Relaxed point defects in Sc2Te3 (R-3c)

Each is one defect in a periodic cell, named by the atoms that it adds and removes. Nearby atoms may have rearranged, and its site needn't be the most stable one. Unless it was free, the lattice is the bulk crystal's, which may come from another functional.

One Te vacancy (Sc20Te29, charge +2), relaxed in r2SCAN+rVV10:
49
Lattice="0 -8.3498 -6.6393 10.8467 -6.2624 0 -3.6156 -10.4373 6.6393" pbc="T T T"
Sc 3.618 -10.42 -6.524
Te 8.296 -14.573 -5.043
Te 4.902 -12.519 -5
Te 1.192 -10.495 -4.95
Sc -0.199 -8.359 -3.624
Sc 3.654 -14.619 -3.468
Sc 0.029 -12.533 -3.205
Sc 7.23 -12.528 -3.207
Te 2.428 -16.612 -1.691
Te 5.984 -14.645 -1.689
Te 9.794 -12.652 -1.682
Te 2.505 -12.565 -1.697
Te 6.012 -10.377 -1.722
Te -1.04 -10.314 -1.659
Te 9.545 -8.399 -1.661
Te 2.463 -4.087 -1.69
Te 6.057 -18.854 -1.621
Te -1.272 -14.585 -1.626
Te 6.043 -6.353 -1.644
Sc -0.008 -16.709 -0.157
Sc 7.247 -16.722 -0.121
Sc 0.031 -4.183 -0.12
Sc 3.778 -10.667 0.013
Sc 3.665 -14.646 0.067
Sc 7.207 -8.432 0.08
Sc 7.244 -20.909 0.17
Sc -0.206 -8.334 0.285
Te 4.903 -16.708 1.647
Te 1.182 -14.577 1.557
Te 1.34 -10.4 1.575
Te 4.735 -8.447 1.578
Te 1.206 -6.228 1.618
Te 4.794 -20.969 1.685
Te 1.097 -18.701 1.739
Te -2.273 -16.719 1.745
Te 8.306 -14.685 1.724
Te -2.449 -12.443 1.655
Te 8.535 -10.457 1.663
Te 4.774 -12.564 1.778
Sc 3.612 -18.78 3.174
Sc 0.001 -12.443 3.166
Sc 0.169 -16.464 3.313
Sc 7.255 -12.483 3.273
Sc 7.186 -16.747 3.484
Sc 3.619 -10.416 3.48
Te 6.078 -14.547 5.014
Te 2.312 -12.486 4.97
Te -1.182 -10.495 4.974
Sc 3.599 -14.564 6.479

One Sc vacancy (Sc19Te30, charge -3), loosely relaxed in r2SCAN+rVV10:
49
Lattice="0 -8.3498 -6.6393 10.8467 -6.2624 0 -3.6156 -10.4373 6.6393" pbc="T T T"
Sc 3.583 -10.439 -6.527
Te 8.408 -14.555 -4.957
Te 4.903 -12.501 -4.961
Te 1.152 -10.464 -4.983
Sc 3.517 -14.58 -3.472
Sc 0.001 -8.365 -3.259
Sc 0.029 -12.511 -3.234
Sc 3.584 -6.313 -3.168
Sc 7.287 -12.528 -3.149
Te 6.056 -18.883 -1.668
Te 2.432 -16.629 -1.667
Te -1.271 -14.63 -1.665
Te 5.93 -14.634 -1.684
Te 9.655 -12.579 -1.659
Te -1.146 -10.428 -1.679
Te 6.034 -10.353 -1.673
Te 9.571 -8.328 -1.657
Te 6.078 -6.318 -1.661
Te 2.447 -4.072 -1.697
Te 2.456 -12.576 -1.631
Te 2.352 -8.302 -1.638
Sc -0.007 -16.693 -0.097
Sc 7.321 -16.687 -0.146
Sc 3.553 -10.366 -0.098
Sc 0.003 -4.241 -0.11
Sc 7.25 -20.87 0.103
Sc 3.626 -14.618 0.102
Sc 7.24 -8.359 0.118
Te 1.182 -18.729 1.638
Te 4.893 -16.746 1.617
Te 8.44 -14.705 1.647
Te 4.801 -12.457 1.635
Te 8.499 -10.46 1.635
Te 1.136 -6.209 1.645
Te 4.795 -20.94 1.658
Te -2.339 -16.703 1.669
Te 1.202 -14.705 1.689
Te -2.437 -12.468 1.669
Te 1.269 -10.386 1.659
Te 4.804 -8.414 1.699
Sc 3.631 -18.792 3.202
Sc 7.253 -12.609 3.158
Sc 0.069 -12.459 3.161
Sc 7.231 -16.633 3.381
Sc 3.563 -10.475 3.401
Te 6.034 -14.545 4.989
Te 2.341 -12.539 5.013
Te -1.169 -10.495 4.981
Sc 3.612 -14.628 6.574

One interstitial Te atom (Sc20Te31, charge -2), relaxed in r2SCAN+rVV10:
51
Lattice="0 -8.3498 -6.6393 10.8467 -6.2624 0 -3.6156 -10.4373 6.6393" pbc="T T T"
Te 8.426 -14.506 -4.949
Te 1.178 -10.546 -4.938
Te 5.141 -12.133 -4.647
Sc 3.568 -14.467 -3.725
Sc 0.037 -8.348 -3.453
Sc -0.084 -12.51 -3.142
Sc 7.366 -12.537 -3.071
Sc 3.531 -6.064 -2.864
Te 2.429 -16.599 -1.706
Te 5.863 -14.578 -1.74
Te 2.435 -12.575 -1.687
Te -1.264 -10.302 -1.72
Te 2.322 -8.485 -1.708
Te 6.019 -18.857 -1.641
Te -1.308 -14.604 -1.562
Te 9.78 -12.588 -1.606
Te 6.147 -10.342 -1.57
Te 9.563 -8.339 -1.582
Te 6.191 -6.281 -1.642
Sc 7.117 -16.599 -0.174
Sc 3.681 -10.447 -0.114
Sc 3.649 -22.866 -0.018
Sc 0.06 -16.733 -0.006
Te 3.086 -5.291 0.021
Sc 0.291 -4.332 -0.049
Sc 3.495 -2.384 -0.012
Sc 3.556 -14.612 0.056
Sc -0.042 -8.405 0.114
Sc 7.24 -20.868 0.151
Sc 7.265 -8.319 0.162
Te -2.416 -12.268 1.429
Te 8.55 -10.468 1.633
Te 1.339 -10.395 1.609
Te -2.307 -16.721 1.668
Te 4.863 -16.668 1.668
Te 1.193 -14.676 1.739
Te 8.339 -14.676 1.669
Te 4.77 -12.48 1.673
Te 4.831 -8.464 1.722
Te 4.906 -20.904 1.771
Te 1.101 -18.719 1.758
Te 0.778 -6.47 2.062
Sc 0.027 -12.397 3.101
Sc 3.599 -18.756 3.219
Sc 7.239 -12.493 3.228
Sc 7.23 -16.733 3.445
Sc 3.59 -10.45 3.469
Te -1.733 -14.111 4.287
Te 6.058 -14.525 4.993
Te 2.29 -12.55 4.988
Te -1.146 -10.469 4.999

One interstitial Te atom (Sc20Te31, charge -1, atomic moments summing to 0.7 μB), relaxed in r2SCAN+rVV10:
51
Lattice="0 -8.3498 -6.6393 10.8467 -6.2624 0 -3.6156 -10.4373 6.6393" pbc="T T T"
Te 8.406 -14.52 -4.935
Te 1.187 -10.536 -4.936
Te 5.07 -12.246 -4.654
Sc 3.592 -14.522 -3.519
Sc 0.011 -8.362 -3.432
Sc -0.063 -12.513 -3.148
Sc 7.355 -12.524 -3.064
Sc 3.558 -6.172 -3.05
Te 2.453 -16.608 -1.668
Te 5.905 -14.576 -1.668
Te -1.242 -10.328 -1.672
Te 2.317 -8.458 -1.696
Te 6.175 -6.295 -1.676
Te 6.042 -18.844 -1.623
Te -1.302 -14.595 -1.566
Te 2.425 -12.571 -1.63
Te 9.765 -12.594 -1.595
Te 6.119 -10.341 -1.588
Te 9.56 -8.327 -1.571
Te 3.077 -5.092 -0.227
Sc 7.158 -16.61 -0.126
Sc 3.675 -10.426 -0.097
Sc 0.205 -4.258 -0.076
Sc 3.621 -22.91 -0.019
Sc 0.042 -16.727 -0.049
Sc 3.53 -2.251 0.027
Sc 7.226 -20.881 0.143
Sc 3.586 -14.605 0.106
Sc -0.026 -8.383 0.131
Sc 7.246 -8.318 0.16
Te -2.425 -12.327 1.528
Te -2.339 -16.796 1.589
Te 8.54 -10.451 1.643
Te 1.343 -10.376 1.639
Te 1.118 -18.74 1.72
Te 4.877 -16.68 1.684
Te 1.191 -14.689 1.72
Te 8.371 -14.673 1.697
Te 4.785 -12.459 1.686
Te 4.802 -8.404 1.708
Te 4.864 -20.931 1.757
Te 0.881 -6.405 2.012
Sc 0.068 -12.398 3.105
Sc 3.609 -18.775 3.222
Sc 7.245 -12.487 3.233
Sc 7.218 -16.699 3.471
Sc 3.618 -10.442 3.473
Te -1.788 -14.227 4.181
Te 6.032 -14.512 4.992
Te 2.296 -12.564 4.984
Te -1.14 -10.48 4.981

One interstitial Sc atom (Sc21Te30, charge +3), relaxed in r2SCAN+rVV10:
51
Lattice="0 -8.3498 -6.6393 10.8467 -6.2624 0 -3.6156 -10.4373 6.6393" pbc="T T T"
Sc 3.612 -10.412 -6.557
Te 8.429 -14.561 -5.054
Te 4.868 -12.547 -5.055
Te 1.182 -10.533 -4.963
Sc 3.57 -14.591 -3.488
Sc 0.011 -8.406 -3.483
Sc 7.214 -12.543 -3.433
Sc 0.042 -12.535 -3.157
Sc 3.611 -6.255 -3.205
Te 2.433 -16.598 -1.687
Te 6.004 -14.612 -1.691
Te 2.48 -12.587 -1.657
Te 9.635 -12.557 -1.695
Te -1.181 -10.363 -1.68
Te 6.023 -10.426 -1.713
Te 9.533 -8.383 -1.669
Te 2.326 -8.339 -1.672
Te 6.055 -6.352 -1.689
Te 2.432 -4.1 -1.68
Te 6.032 -18.833 -1.599
Te -1.252 -14.586 -1.594
Sc 0.003 -16.719 -0.09
Sc 7.263 -16.733 -0.093
Sc 3.566 -10.412 -0.106
Sc 0.043 -4.14 -0.121
Sc 7.226 -12.525 -0.006
Sc 3.568 -14.643 0.114
Sc 0.047 -8.373 0.096
Sc 7.196 -8.31 0.089
Sc 7.253 -20.872 0.189
Te 4.77 -20.936 1.621
Te 1.169 -18.737 1.667
Te -2.343 -16.709 1.68
Te 4.922 -16.663 1.661
Te 1.179 -14.678 1.672
Te 8.436 -14.618 1.701
Te 4.82 -12.493 1.691
Te -2.443 -12.429 1.682
Te 1.288 -10.443 1.662
Te 8.458 -10.439 1.68
Te 4.79 -8.415 1.672
Te 1.128 -6.194 1.653
Sc 3.642 -18.749 3.139
Sc 0.002 -12.523 3.2
Sc 7.245 -12.505 3.424
Sc 7.199 -16.735 3.49
Sc 3.602 -10.375 3.472
Te 6.07 -14.547 5.008
Te 2.342 -12.506 4.953
Te -1.171 -10.478 4.963
Sc 3.59 -14.609 6.441

Te in place of one Sc atom (Sc19Te31, charge +1), relaxed in r2SCAN+rVV10:
50
Lattice="0 -8.3498 -6.6393 10.8467 -6.2624 0 -3.6156 -10.4373 6.6393" pbc="T T T"
Sc 3.632 -10.439 -6.533
Te 8.391 -14.554 -5.01
Te 4.905 -12.532 -4.99
Te 1.196 -10.511 -4.978
Sc -0.004 -8.344 -3.499
Sc 3.663 -14.647 -3.437
Sc 7.213 -12.568 -3.208
Sc 0 -12.493 -3.163
Sc 3.61 -6.231 -3.188
Te 2.421 -16.631 -1.699
Te -1.268 -14.613 -1.674
Te 5.949 -14.632 -1.655
Te 2.477 -12.608 -1.688
Te 9.734 -12.534 -1.73
Te 6.094 -10.391 -1.673
Te -1.241 -10.327 -1.706
Te 2.352 -8.418 -1.719
Te 9.539 -8.339 -1.672
Te 6.056 -6.33 -1.664
Te 2.424 -4.089 -1.674
Te 6.027 -18.871 -1.638
Sc 0.008 -16.697 -0.113
Sc 7.17 -16.74 -0.11
Sc 3.685 -10.482 -0.148
Sc -0.021 -4.103 -0.124
Sc 7.239 -20.892 0.112
Sc 3.602 -14.624 0.115
Sc 7.215 -8.346 0.101
Te 0.017 -8.33 0.22
Te -2.321 -16.696 1.641
Te 8.267 -14.662 1.633
Te -2.453 -12.451 1.65
Te 1.344 -10.593 1.595
Te 4.783 -8.442 1.648
Te 1.246 -6.071 1.628
Te 4.819 -20.981 1.705
Te 1.126 -18.73 1.686
Te 4.885 -16.696 1.68
Te 1.176 -14.684 1.672
Te 4.787 -12.48 1.665
Te 8.523 -10.386 1.696
Sc 3.591 -18.794 3.18
Sc -0.025 -12.542 3.215
Sc 7.238 -12.482 3.217
Sc 3.617 -10.441 3.443
Sc 7.235 -16.718 3.465
Te 6.062 -14.53 4.958
Te 2.342 -12.516 4.988
Te -1.148 -10.489 4.96
Sc 3.625 -14.614 6.51

Te in place of one Sc atom (Sc19Te31, charge -1), loosely relaxed in r2SCAN+rVV10:
50
Lattice="0 -8.3498 -6.6393 10.8467 -6.2624 0 -3.6156 -10.4373 6.6393" pbc="T T T"
Sc 3.596 -10.421 -6.536
Te 8.417 -14.541 -4.973
Te 4.877 -12.511 -4.988
Te 1.182 -10.455 -4.947
Sc 3.573 -14.611 -3.452
Sc 0.034 -8.323 -3.295
Sc 0.07 -12.579 -3.24
Sc 7.159 -12.566 -3.226
Sc 3.626 -6.199 -3.216
Te -1.46 -10.544 -1.885
Te 9.636 -12.287 -1.828
Te 2.679 -8.472 -1.848
Te 2.434 -16.631 -1.667
Te -1.266 -14.621 -1.66
Te 5.926 -14.629 -1.654
Te 6.075 -6.307 -1.655
Te 2.435 -4.068 -1.684
Te 6.023 -18.896 -1.632
Te 2.451 -12.594 -1.635
Te 6.089 -10.396 -1.62
Te 9.556 -8.308 -1.649
Te -0.019 -8.376 -0.522
Sc -0.002 -16.694 -0.108
Sc 7.162 -16.725 -0.066
Sc 3.659 -10.48 -0.061
Sc 0.032 -4.082 -0.067
Sc 7.256 -20.873 0.127
Sc 3.612 -14.635 0.122
Sc 7.23 -8.331 0.133
Te 1.167 -18.725 1.65
Te 1.209 -6.152 1.604
Te 4.801 -20.959 1.696
Te -2.319 -16.694 1.657
Te 4.841 -16.735 1.688
Te 1.192 -14.668 1.669
Te 8.325 -14.701 1.678
Te -2.456 -12.454 1.681
Te 4.807 -12.497 1.681
Te 1.316 -10.489 1.656
Te 8.515 -10.429 1.67
Te 4.798 -8.425 1.693
Sc 3.596 -18.808 3.227
Sc 7.249 -12.578 3.197
Sc 0.033 -12.474 3.186
Sc 7.217 -16.65 3.442
Sc 3.587 -10.463 3.43
Te 6.045 -14.525 5.004
Te 2.34 -12.513 5.024
Te -1.17 -10.49 4.982
Sc 3.621 -14.616 6.547

Te in place of one Sc atom (Sc19Te31, charge -3), loosely relaxed in r2SCAN+rVV10:
50
Lattice="0 -8.3498 -6.6393 10.8467 -6.2624 0 -3.6156 -10.4373 6.6393" pbc="T T T"
Sc 3.491 -10.43 -6.547
Te 0.885 -10.464 -5.198
Te 8.384 -14.531 -4.892
Te 4.793 -12.472 -4.943
Sc 3.497 -14.56 -3.4
Sc -0.077 -12.418 -3.199
Sc 7.15 -12.521 -3.147
Sc 0.104 -8.335 -3.085
Sc 3.507 -6.448 -3.072
Te 2.818 -9.282 -2.822
Te 2.397 -16.623 -1.672
Te 9.499 -12.576 -1.664
Te 2.367 -4.04 -1.72
Te 6.008 -18.873 -1.619
Te -1.342 -14.587 -1.639
Te 5.867 -14.63 -1.638
Te -1.148 -10.382 -1.583
Te 6.085 -10.365 -1.554
Te 9.51 -8.312 -1.648
Te 6.021 -6.343 -1.63
Te 2.329 -12.658 -1.528
Te 2.045 -7.635 -0.772
Sc -0.113 -4.279 -0.166
Sc 7.274 -16.67 -0.095
Sc -0.049 -16.642 -0.076
Sc 3.464 -10.271 -0.124
Sc 7.181 -4.214 -0.029
Sc 7.203 -20.872 0.148
Sc 3.553 -14.653 0.166
Sc 7.215 -8.3 0.183
Te 1.345 -18.65 1.418
Te 4.741 -12.434 1.625
Te 4.746 -20.961 1.685
Te -2.376 -16.723 1.714
Te 4.868 -16.744 1.661
Te 8.373 -14.679 1.684
Te -2.489 -12.464 1.703
Te 1.235 -10.402 1.709
Te 8.436 -10.439 1.687
Te 1.152 -14.752 1.78
Te 4.799 -8.418 1.789
Te 1.029 -6.175 1.762
Sc 3.595 -18.811 3.219
Sc 7.172 -12.584 3.185
Sc 0.029 -12.464 3.176
Sc 7.189 -16.625 3.425
Sc 3.535 -10.49 3.422
Te 5.976 -14.535 5.018
Te 2.289 -12.574 5.024
Te -1.191 -10.455 4.971

Te in place of one Sc atom (Sc19Te31, charge -2, atomic moments summing to 0.6 μB), loosely relaxed in r2SCAN+rVV10:
50
Lattice="0 -8.3498 -6.6393 10.8467 -6.2624 0 -3.6156 -10.4373 6.6393" pbc="T T T"
Sc 3.536 -10.421 -6.566
Te 0.916 -10.403 -5.14
Te 8.367 -14.527 -4.893
Te 4.795 -12.455 -4.924
Sc 3.513 -14.565 -3.39
Sc 7.156 -12.531 -3.153
Sc -0.091 -12.449 -3.187
Sc 0.036 -8.308 -3.142
Sc 3.497 -6.427 -3.087
Te 2.9 -9.325 -2.862
Te 2.393 -16.623 -1.669
Te 2.375 -4.047 -1.698
Te 6.004 -18.87 -1.623
Te -1.349 -14.591 -1.645
Te 5.876 -14.626 -1.629
Te 9.504 -12.552 -1.635
Te -1.16 -10.377 -1.62
Te 6.065 -10.351 -1.566
Te 9.528 -8.314 -1.602
Te 6.011 -6.334 -1.624
Te 2.31 -12.675 -1.526
Te 2.002 -7.709 -0.818
Sc 7.278 -16.679 -0.096
Sc -0.048 -16.639 -0.09
Sc 3.446 -10.319 -0.097
Sc -0.093 -4.276 -0.131
Sc 7.18 -4.197 -0.034
Sc 7.192 -20.863 0.145
Sc 3.555 -14.657 0.17
Sc 7.2 -8.299 0.184
Te 1.361 -18.646 1.42
Te 4.742 -12.433 1.623
Te 4.748 -20.953 1.703
Te -2.371 -16.723 1.713
Te 4.873 -16.742 1.667
Te 8.377 -14.686 1.682
Te -2.494 -12.469 1.71
Te 1.217 -10.398 1.712
Te 8.428 -10.442 1.665
Te 1.058 -6.181 1.743
Te 1.146 -14.752 1.773
Te 4.773 -8.414 1.769
Sc 3.617 -18.78 3.231
Sc 7.166 -12.592 3.185
Sc 0.024 -12.472 3.172
Sc 7.197 -16.62 3.43
Sc 3.53 -10.483 3.425
Te 5.974 -14.535 5.024
Te 2.298 -12.573 5.017
Te -1.188 -10.461 4.977

Sc in place of one Te atom (Sc21Te29, charge +1), relaxed in r2SCAN+rVV10:
50
Lattice="0 -8.3498 -6.6393 10.8467 -6.2624 0 -3.6156 -10.4373 6.6393" pbc="T T T"
Te 8.41 -14.505 -5.007
Te 4.853 -12.524 -4.996
Te 1.189 -10.451 -4.953
Sc 3.586 -14.608 -3.373
Sc -0.049 -8.311 -3.447
Sc 3.618 -10.451 -3.321
Sc -0.042 -12.502 -3.212
Sc 7.229 -12.536 -3.204
Sc 3.605 -6.207 -3.221
Te 9.711 -12.577 -1.668
Te -1.137 -10.321 -1.667
Te 2.401 -4.108 -1.697
Te 6.057 -18.81 -1.639
Te 2.424 -16.618 -1.615
Te -1.301 -14.568 -1.643
Te 5.932 -14.579 -1.635
Te 2.398 -12.52 -1.612
Te 6.036 -10.376 -1.644
Te 9.557 -8.348 -1.625
Te 6.012 -6.328 -1.629
Sc -0.045 -16.658 -0.119
Sc 7.247 -16.676 -0.102
Sc 0 -4.209 -0.121
Sc 3.633 -10.419 0.019
Sc 7.217 -20.857 0.132
Sc 7.225 -8.286 0.144
Sc 3.615 -14.601 0.158
Sc -0.102 -8.32 0.168
Te 8.496 -10.404 1.644
Te 1.175 -6.188 1.65
Te 4.76 -20.934 1.681
Te 1.148 -18.742 1.69
Te -2.335 -16.695 1.693
Te 4.89 -16.693 1.667
Te 1.148 -14.663 1.673
Te 8.382 -14.66 1.703
Te 4.77 -12.455 1.698
Te -2.467 -12.436 1.668
Te 1.267 -10.348 1.663
Te 4.758 -8.341 1.657
Sc 3.641 -18.763 3.214
Sc -0.024 -12.458 3.2
Sc 7.214 -12.467 3.221
Sc 3.623 -10.368 3.447
Sc 7.209 -16.702 3.457
Te 2.345 -12.505 4.92
Te 6.051 -14.513 4.976
Te -1.19 -10.45 4.969
Sc 3.622 -14.546 6.472
Sc 0.004 -12.511 6.617

Sc in place of one Te atom (Sc21Te29, charge +3, atomic moments summing to 1.1 μB), relaxed in r2SCAN+rVV10:
50
Lattice="0 -8.3498 -6.6393 10.8467 -6.2624 0 -3.6156 -10.4373 6.6393" pbc="T T T"
Te 8.367 -14.515 -5.024
Te 4.853 -12.541 -5.014
Te 1.194 -10.436 -4.943
Sc -0.129 -8.292 -3.507
Sc 3.587 -14.638 -3.403
Sc 3.641 -10.487 -3.324
Sc -0.055 -12.506 -3.202
Sc 7.234 -12.546 -3.204
Te 5.935 -14.597 -1.661
Te 9.727 -12.597 -1.658
Te -1.09 -10.291 -1.651
Te 2.399 -4.08 -1.712
Te 6.053 -18.822 -1.617
Te 2.412 -16.593 -1.621
Te -1.299 -14.558 -1.628
Te 2.404 -12.544 -1.623
Te 6.047 -10.399 -1.643
Te 9.548 -8.368 -1.629
Te 6.022 -6.329 -1.631
Sc -0.059 -16.658 -0.143
Sc 7.243 -16.685 -0.116
Sc -0.003 -4.199 -0.122
Sc 3.663 -10.479 0.046
Sc 7.221 -8.315 0.132
Sc 7.217 -20.863 0.166
Sc 3.665 -14.623 0.155
Sc -0.186 -8.306 0.257
Te 1.165 -14.62 1.618
Te 1.291 -10.335 1.649
Te 4.755 -8.371 1.643
Te 1.173 -6.181 1.644
Te 4.755 -20.945 1.688
Te 1.128 -18.728 1.711
Te -2.309 -16.69 1.726
Te 4.89 -16.706 1.663
Te 8.312 -14.653 1.715
Te 4.766 -12.464 1.734
Te -2.464 -12.426 1.66
Te 8.505 -10.397 1.657
Sc 3.646 -18.759 3.209
Sc 7.223 -12.455 3.247
Sc -0.021 -12.432 3.159
Sc 0.07 -16.527 3.376
Sc 7.191 -16.716 3.471
Sc 3.624 -10.373 3.496
Te 2.327 -12.498 4.928
Te 6.077 -14.515 4.997
Te -1.192 -10.454 4.959
Sc 3.639 -14.54 6.453
Sc -0.007 -12.5 6.607

Sc in place of one Te atom (Sc21Te29, charge +5), relaxed in r2SCAN+rVV10:
50
Lattice="0 -8.3498 -6.6393 10.8467 -6.2624 0 -3.6156 -10.4373 6.6393" pbc="T T T"
Te 4.832 -12.572 -5.094
Te 8.28 -14.51 -5.032
Te 1.239 -10.42 -4.924
Sc -0.227 -8.273 -3.565
Sc 3.586 -14.671 -3.424
Sc 3.715 -10.647 -3.419
Sc -0.064 -12.504 -3.188
Sc 7.248 -12.539 -3.198
Te 5.938 -14.599 -1.695
Te 5.968 -10.384 -1.66
Te 2.382 -4.053 -1.732
Te 6.046 -18.835 -1.581
Te 2.378 -16.554 -1.625
Te -1.28 -14.545 -1.599
Te 9.725 -12.607 -1.647
Te 2.432 -12.472 -1.617
Te -1.034 -10.257 -1.642
Te 9.534 -8.387 -1.645
Te 6.031 -6.327 -1.639
Sc -0.085 -16.661 -0.149
Sc 7.248 -16.682 -0.139
Sc -0.017 -4.192 -0.121
Sc 3.707 -14.638 0.142
Sc 7.218 -8.335 0.113
Sc 7.221 -20.877 0.201
Sc 3.75 -10.606 0.212
Sc -0.235 -8.287 0.326
Te 1.191 -14.6 1.569
Te -2.471 -12.412 1.65
Te 1.322 -10.325 1.64
Te 1.169 -6.169 1.645
Te 4.747 -20.952 1.695
Te 4.887 -16.709 1.651
Te 8.245 -14.639 1.708
Te 8.508 -10.375 1.675
Te 4.771 -8.397 1.653
Te 1.084 -18.765 1.758
Te -2.286 -16.699 1.782
Te 4.747 -12.545 1.869
Sc -0.018 -12.42 3.078
Sc 3.65 -18.743 3.188
Sc 7.256 -12.441 3.289
Sc 0.133 -16.424 3.358
Sc 7.171 -16.721 3.469
Sc 3.621 -10.355 3.572
Te 2.307 -12.488 4.925
Te -1.182 -10.432 4.911
Te 6.12 -14.528 5.028
Sc 3.673 -14.522 6.415
Sc -0.034 -12.459 6.502

Sc in place of one Te atom (Sc21Te29, charge -1), relaxed in r2SCAN+rVV10:
50
Lattice="0 -8.3498 -6.6393 10.8467 -6.2624 0 -3.6156 -10.4373 6.6393" pbc="T T T"
Sc 3.606 -10.423 -6.52
Te 8.404 -14.552 -4.969
Te 4.873 -12.519 -4.973
Te 1.167 -10.494 -4.936
Sc 3.603 -14.637 -3.446
Sc 0.009 -8.327 -3.41
Sc -0.036 -12.529 -3.23
Sc 7.243 -12.533 -3.225
Te 6.055 -18.826 -1.706
Te 2.409 -16.672 -1.669
Te -1.295 -14.6 -1.657
Te 5.95 -14.637 -1.697
Te 2.439 -12.584 -1.748
Te 9.686 -12.578 -1.663
Te -1.165 -10.362 -1.688
Sc 3.808 -8.389 -1.666
Te 9.542 -8.325 -1.656
Te 5.966 -6.299 -1.688
Te 5.993 -10.4 -1.633
Te 2.374 -4.057 -1.619
Sc -0.04 -16.705 -0.116
Sc 7.237 -16.683 -0.111
Sc -0.071 -4.148 -0.089
Sc 3.607 -14.664 0.035
Sc 7.19 -20.853 0.09
Sc 3.629 -10.804 0.077
Sc 0.041 -8.356 0.057
Sc 7.223 -8.3 0.079
Te 4.608 -8.405 1.414
Te 1.138 -14.541 1.535
Te -2.386 -16.673 1.649
Te 4.859 -16.732 1.649
Te 8.446 -14.691 1.649
Te 1.149 -6.198 1.621
Te 4.767 -20.927 1.664
Te -2.476 -12.46 1.651
Te 1.249 -10.438 1.653
Te 8.441 -10.406 1.662
Te 4.753 -12.659 1.811
Te 0.983 -18.73 1.891
Sc 3.608 -18.809 3.209
Sc 7.242 -12.553 3.214
Sc -0.039 -12.474 3.235
Sc -0.044 -16.361 3.282
Sc 7.208 -16.694 3.407
Sc 3.575 -10.447 3.43
Te 6.033 -14.566 4.995
Te 2.302 -12.521 4.995
Te -1.208 -10.484 5.003
Sc 3.597 -14.588 6.565

Sc in place of one Te atom (Sc21Te29, charge +2, atomic moments summing to 0.4 μB), relaxed in r2SCAN+rVV10:
50
Lattice="0 -8.3498 -6.6393 10.8467 -6.2624 0 -3.6156 -10.4373 6.6393" pbc="T T T"
Te 8.378 -14.514 -5.02
Te 4.852 -12.539 -5.011
Te 1.201 -10.437 -4.934
Sc -0.118 -8.294 -3.488
Sc 3.589 -14.631 -3.392
Sc 3.649 -10.497 -3.324
Sc -0.046 -12.496 -3.207
Sc 7.227 -12.545 -3.21
Te 5.934 -14.595 -1.651
Te 9.709 -12.583 -1.661
Te -1.113 -10.303 -1.656
Te 2.402 -4.097 -1.706
Te 6.054 -18.813 -1.631
Te 2.419 -16.611 -1.614
Te -1.294 -14.561 -1.634
Te 2.404 -12.547 -1.622
Te 6.047 -10.399 -1.641
Te 9.552 -8.356 -1.62
Te 6.015 -6.328 -1.633
Sc -0.054 -16.662 -0.137
Sc 7.242 -16.686 -0.105
Sc 0.004 -4.206 -0.119
Sc 3.651 -10.471 0.032
Sc 7.216 -20.853 0.15
Sc 7.217 -8.308 0.137
Sc 3.652 -14.627 0.157
Sc -0.159 -8.309 0.216
Te 1.153 -14.608 1.62
Te 4.748 -8.362 1.638
Te 1.176 -6.186 1.649
Te 4.756 -20.936 1.685
Te 1.128 -18.733 1.714
Te -2.318 -16.68 1.719
Te 4.892 -16.708 1.67
Te 8.347 -14.661 1.715
Te 4.772 -12.467 1.718
Te -2.468 -12.428 1.668
Te 8.5 -10.403 1.651
Te 1.278 -10.336 1.652
Sc 3.643 -18.765 3.217
Sc 7.223 -12.46 3.238
Sc -0.029 -12.435 3.198
Sc 0.059 -16.535 3.368
Sc 7.198 -16.711 3.472
Sc 3.62 -10.375 3.465
Te 2.338 -12.502 4.918
Te 6.065 -14.513 4.997
Te -1.195 -10.44 4.965
Sc 3.626 -14.535 6.461
Sc 0.002 -12.504 6.613

Sc in place of one Te atom (Sc21Te29, charge +4, atomic moments summing to 0.7 μB), relaxed in r2SCAN+rVV10:
50
Lattice="0 -8.3498 -6.6393 10.8467 -6.2624 0 -3.6156 -10.4373 6.6393" pbc="T T T"
Te 4.858 -12.599 -5.075
Te 8.301 -14.519 -5.048
Te 1.199 -10.411 -4.929
Sc -0.233 -8.266 -3.569
Sc 3.591 -14.656 -3.417
Sc 3.696 -10.59 -3.419
Sc -0.049 -12.492 -3.199
Sc 7.212 -12.549 -3.219
Te 5.936 -14.605 -1.674
Te 6.014 -10.397 -1.654
Te 2.386 -4.057 -1.722
Te 6.053 -18.822 -1.597
Te 2.401 -16.586 -1.621
Te -1.286 -14.54 -1.611
Te 9.704 -12.602 -1.65
Te 2.422 -12.519 -1.63
Te -1.044 -10.257 -1.647
Te 9.538 -8.374 -1.63
Te 6.031 -6.33 -1.637
Sc -0.072 -16.655 -0.156
Sc 7.248 -16.686 -0.123
Sc -0.015 -4.198 -0.125
Sc 3.688 -14.647 0.146
Sc 3.742 -10.613 0.136
Sc 7.208 -8.343 0.12
Sc 7.218 -20.868 0.192
Sc -0.232 -8.289 0.308
Te 1.171 -14.562 1.565
Te 1.322 -10.318 1.633
Te 4.742 -8.402 1.627
Te 1.171 -6.172 1.642
Te 4.748 -20.95 1.691
Te 4.894 -16.713 1.663
Te 8.27 -14.647 1.724
Te -2.463 -12.415 1.657
Te 8.505 -10.386 1.673
Te 1.101 -18.717 1.756
Te -2.286 -16.688 1.772
Te 4.761 -12.535 1.821
Sc -0.022 -12.4 3.142
Sc 3.65 -18.759 3.2
Sc 0.139 -16.404 3.348
Sc 7.248 -12.443 3.281
Sc 7.186 -16.722 3.482
Sc 3.622 -10.371 3.53
Te 2.316 -12.486 4.928
Te 6.107 -14.524 5.026
Te -1.192 -10.448 4.958
Sc 3.652 -14.522 6.424
Sc -0.005 -12.499 6.595
